Relaxed crystal structures

Hg3BeSe4 (I-42m), relaxed in r2SCAN:
{"group": "I-42m", "cell": {"a": 5.925, "c": 11.735}, "sites": [["Hg", "2a", 0, 0, 0], ["Hg", "4d", 0, 0.5, 0.25], ["Be", "2b", 0, 0, 0.5], ["Se", "8i", 0.2189, 0.2189, 0.3887]]}

Cd3SeS2 (Fdd2), relaxed in r2SCAN:
{"group": "Fdd2", "cell": {"a": 8.432, "b": 25.299, "c": 11.918}, "sites": [["Cd", "16b", 0.0004, 0.2463, 0], ["Cd", "16b", 0.0071, 0.0814, 0.5042], ["Cd", "16b", 0.0072, 0.4174, 0.5067], ["Se", "16b", 0.0006, 0.3318, 0.1283], ["S", "8a", 0, 0, 0.1292], ["S", "8a", 0, 0, 0.6291], ["S", "16b", 0.0005, 0.1657, 0.1284]]}

Ba2HoCl7 (P21/c), relaxed in r2SCAN:
{"group": "P2_1/c", "cell": {"a": 6.839, "b": 15.565, "c": 10.547, "beta": 90.6}, "sites": [["Ba", "4e", 0.2349, 0.0605, 0.3233], ["Ba", "4e", 0.235, 0.7202, 0.4517], ["Ho", "4e", 0.2816, 0.1275, 0.7809], ["Cl", "4e", 0.0112, 0.2423, 0.301], ["Cl", "4e", 0.0131, 0.1052, 0.5853], ["Cl", "4e", 0.2041, 0.5397, 0.2877], ["Cl", "4e", 0.2065, 0.139, 0.0275], ["Cl", "4e", 0.3727, 0.5708, 0.6235], ["Cl", "4e", 0.4986, 0.2276, 0.294], ["Cl", "4e", 0.4997, 0.6044, 0.929]]}

BaCl2 (Pnma), relaxed in r2SCAN:
{"group": "Pnma", "cell": {"a": 7.907, "b": 4.75, "c": 9.473}, "sites": [["Ba", "4c", 0.2489, 0.25, 0.1174], ["Cl", "4c", 0.1429, 0.25, 0.4301], ["Cl", "4c", 0.0281, 0.25, 0.8305]]}
